Relaxed crystal structures

CuP4S3Br (P-1), relaxed in r2SCAN+rVV10:
{"group": "P-1", "cell": {"a": 6.328, "b": 9.208, "c": 15.534, "alpha": 98.8, "beta": 97.75, "gamma": 106.6}, "sites": [["Cu", "2i", -0.004, 0.1086, 0.292], ["Cu", "2i", 0.3545, 0.6582, 0.582], ["P", "2i", 0.0128, 0.8862, 0.3235], ["P", "2i", 0.1174, 0.1859, 0.1744], ["P", "2i", 0.1387, 0.3598, 0.0057], ["P", "2i", 0.1351, 0.562, 0.3062], ["P", "2i", 0.154, 0.4468, 0.6215], ["P", "2i", 0.1932, 0.6851, 0.4503], ["P", "2i", 0.3477, 0.1114, 0.0925], ["P", "2i", 0.4662, 0.3443, 0.1865], ["S", "2i", 0.0833, 0.7305, 0.9113], ["S", "2i", 0.1345, 0.7419, 0.2381], ["S", "2i", 0.2219, 0.915, 0.4463], ["S", "2i", 0.251, 0.1666, 0.9702], ["S", "2i", 0.2845, 0.2759, 0.6596], ["S", "2i", 0.415, 0.4986, 0.1059], ["Br", "2i", 0.249, 0.3042, 0.4186], ["Br", "2i", 0.3772, 0.8882, 0.6917]]}

CuP4S3I (P-1), relaxed in r2SCAN+rVV10:
{"group": "P-1", "cell": {"a": 6.647, "b": 9.458, "c": 15.358, "alpha": 99.44, "beta": 96.66, "gamma": 107.23}, "sites": [["Cu", "2i", 0.0293, 0.0903, 0.2871], ["Cu", "2i", 0.3275, 0.6605, 0.5872], ["P", "2i", 0.0376, 0.8714, 0.3168], ["P", "2i", 0.1444, 0.1748, 0.1691], ["P", "2i", 0.1365, 0.3569, 0.0061], ["P", "2i", 0.1607, 0.5587, 0.3072], ["P", "2i", 0.1355, 0.4554, 0.6303], ["P", "2i", 0.1838, 0.6789, 0.4509], ["P", "2i", 0.3535, 0.1127, 0.0755], ["P", "2i", 0.4719, 0.3356, 0.1764], ["S", "2i", 0.0599, 0.7406, 0.9061], ["S", "2i", 0.1718, 0.7325, 0.2368], ["S", "2i", 0.215, 0.9029, 0.4455], ["S", "2i", 0.2419, 0.1724, 0.9578], ["S", "2i", 0.2536, 0.292, 0.6748], ["S", "2i", 0.4087, 0.4905, 0.103], ["I", "2i", 0.2731, 0.2966, 0.4237], ["I", "2i", 0.3532, 0.9048, 0.703]]}

Cu2ZnI6 (P2), relaxed in r2SCAN+rVV10:
{"group": "P2", "cell": {"a": 5.692, "b": 5.939, "c": 10.517, "beta": 92.49}, "sites": [["Zn", "1a", 0, 0, 0], ["Cu", "1a", 0, 0.5413, 0], ["Cu", "1c", 0.5, 0.0128, 0], ["I", "2e", 0.2591, 0.2692, 0.1484], ["I", "2e", 0.7498, 0.7589, 0.1588], ["I", "2e", 0.748, 0.2831, 0.4638]]}

Cu6W5S10Br6 (Cm), relaxed in r2SCAN+rVV10:
{"group": "Cm", "cell": {"a": 5.489, "b": 15.837, "c": 12.882, "beta": 90}, "sites": [["W", "2a", 0, 0, 0], ["W", "4b", 0.0001, 0.1999, 0.0006], ["W", "4b", 0.0002, 0.4, 0.0002], ["S", "2a", 0.3323, 0, 0.1213], ["S", "4b", 0.3342, 0.2, 0.1219], ["S", "4b", 0.3331, 0.4002, 0.1217], ["S", "2a", 0.3344, 0, 0.8788], ["S", "4b", 0.3325, 0.2002, 0.8793], ["S", "4b", 0.3337, 0.3999, 0.8788], ["Br", "2a", 0.0797, 0, 0.6254], ["Br", "4b", 0.0819, 0.3334, 0.6258], ["Br", "2a", 0.5826, 0, 0.3747], ["Br", "4b", 0.5804, 0.3332, 0.3752], ["Cu", "4b", 0.3315, 0.0831, 0.5002], ["Cu", "4b", 0.331, 0.2494, 0.5006], ["Cu", "4b", 0.3304, 0.4164, 0.5003]]}

Cu6W5S10I6 (P1), relaxed in r2SCAN+rVV10:
{"group": "P1", "cell": {"a": 8.356, "b": 10.982, "c": 13.924, "alpha": 93.32, "beta": 88.47, "gamma": 72.31}, "sites": [["W", "1a", 0, 0, 0], ["W", "1a", 0.6003, 0.0997, 0.0013], ["W", "1a", 0.2006, 0.1996, 0.0004], ["W", "1a", 0.8001, 0.3001, 0.001], ["W", "1a", 0.4001, 0.4, 0.0025], ["W", "1a", 0.0006, 0.4996, 0.0019], ["W", "1a", 0.6001, 0.6002, 0.0038], ["W", "1a", 0.2, 0.7001, 0.0025], ["W", "1a", 0.8005, 0.7996, 0.0023], ["W", "1a", 0.4003, 0.8999, 0.0023], ["S", "1a", 0.1906, 0.0436, 0.1126], ["S", "1a", 0.7927, 0.1434, 0.1127], ["S", "1a", 0.3917, 0.2423, 0.114], ["S", "1a", -0.0069, 0.3419, 0.1129], ["S", "1a", 0.5929, 0.4425, 0.1151], ["S", "1a", 0.1918, 0.5431, 0.1149], ["S", "1a", 0.7936, 0.643, 0.1154], ["S", "1a", 0.3907, 0.7441, 0.1156], ["S", "1a", -0.0085, 0.8449, 0.1137], ["S", "1a", 0.5921, 0.9437, 0.1147], ["S", "1a", 0.2119, 0.0216, 0.8882], ["S", "1a", 0.8092, 0.1231, 0.888], ["S", "1a", 0.411, 0.2232, 0.8889], ["S", "1a", 0.0098, 0.3229, 0.8885], ["S", "1a", 0.6089, 0.4243, 0.8906], ["S", "1a", 0.2107, 0.5229, 0.8898], ["S", "1a", 0.8095, 0.622, 0.8907], ["S", "1a", 0.4111, 0.7223, 0.8911], ["S", "1a", 0.0105, 0.8215, 0.8888], ["S", "1a", 0.611, 0.9214, 0.8898], ["I", "1a", 0.0366, 0.013, 0.6355], ["I", "1a", 0.535, 0.0167, 0.6404], ["I", "1a", 0.2033, 0.3504, 0.6411], ["I", "1a", 0.7046, 0.3459, 0.6333], ["I", "1a", 0.3697, 0.6789, 0.6338], ["I", "1a", 0.8701, 0.6855, 0.6394], ["Cu", "1a", 0.0202, -0.019, 0.4494], ["Cu", "1a", 0.5211, -0.0144, 0.455], ["Cu", "1a", 0.1893, 0.3208, 0.4551], ["Cu", "1a", 0.6846, 0.3126, 0.4483], ["Cu", "1a", 0.3538, 0.6468, 0.4486], ["Cu", "1a", 0.8548, 0.6542, 0.4537], ["I", "1a", 0.235, 0.0879, 0.3699], ["I", "1a", 0.7348, 0.0811, 0.3641], ["I", "1a", 0.4014, 0.4162, 0.3626], ["I", "1a", 0.9004, 0.4207, 0.3703], ["I", "1a", 0.5682, 0.7535, 0.368], ["I", "1a", 0.0702, 0.7498, 0.363], ["Cu", "1a", 0.2512, 0.1198, 0.5552], ["Cu", "1a", 0.7504, 0.1125, 0.5497], ["Cu", "1a", 0.4156, 0.4458, 0.5487], ["Cu", "1a", 0.9201, 0.4541, 0.5553], ["Cu", "1a", 0.5847, 0.7854, 0.554], ["Cu", "1a", 0.0837, 0.781, 0.5485]]}

RbCuZnI6 (P2), relaxed in r2SCAN+rVV10:
{"group": "P2", "cell": {"a": 9.155, "b": 6.737, "c": 6.471, "beta": 114.97}, "sites": [["Zn", "1a", 0, 0, 0], ["Cu", "1a", 0, 0.5193, 0], ["Rb", "1c", 0.5, 0.7653, 0], ["I", "2e", 0.1364, 0.2631, 0.8381], ["I", "2e", 0.2073, 0.7598, 0.2952], ["I", "2e", 0.4009, 0.2615, 0.6168]]}

RbCuCdI6 (P2), relaxed in r2SCAN+rVV10:
{"group": "P2", "cell": {"a": 9.275, "b": 7.024, "c": 6.398, "beta": 115.7}, "sites": [["Cd", "1a", 0, 0, 0], ["Cu", "1a", 0, 0.5183, 0], ["Rb", "1c", 0.5, 0.6981, 0], ["I", "2e", 0.1436, 0.2804, 0.8403], ["I", "2e", 0.2159, 0.7369, 0.308], ["I", "2e", 0.3988, 0.236, 0.6116]]}

Cu2ZnI2Cl4 (P2), relaxed in r2SCAN+rVV10:
{"group": "P2", "cell": {"a": 5.601, "b": 5.368, "c": 9.433, "beta": 94.83}, "sites": [["Zn", "1a", 0, 0, 0], ["Cu", "1a", 0, 0.4978, 0], ["Cu", "1c", 0.5, -0.0077, 0], ["Cl", "2e", 0.2664, 0.2441, 0.1374], ["Cl", "2e", 0.7786, 0.7554, 0.1401], ["I", "2e", 0.7532, 0.2674, 0.4552]]}

CsCuCdI6 (P2), relaxed in r2SCAN+rVV10:
{"group": "P2", "cell": {"a": 9.337, "b": 6.999, "c": 6.436, "beta": 115.35}, "sites": [["Cd", "1a", 0, 0, 0], ["Cu", "1a", 0, 0.5143, 0], ["Cs", "1c", 0.5, 0.7274, 0], ["I", "2e", 0.1465, 0.2783, 0.8427], ["I", "2e", 0.2041, 0.7353, 0.3148], ["I", "2e", 0.3985, 0.2364, 0.6096]]}
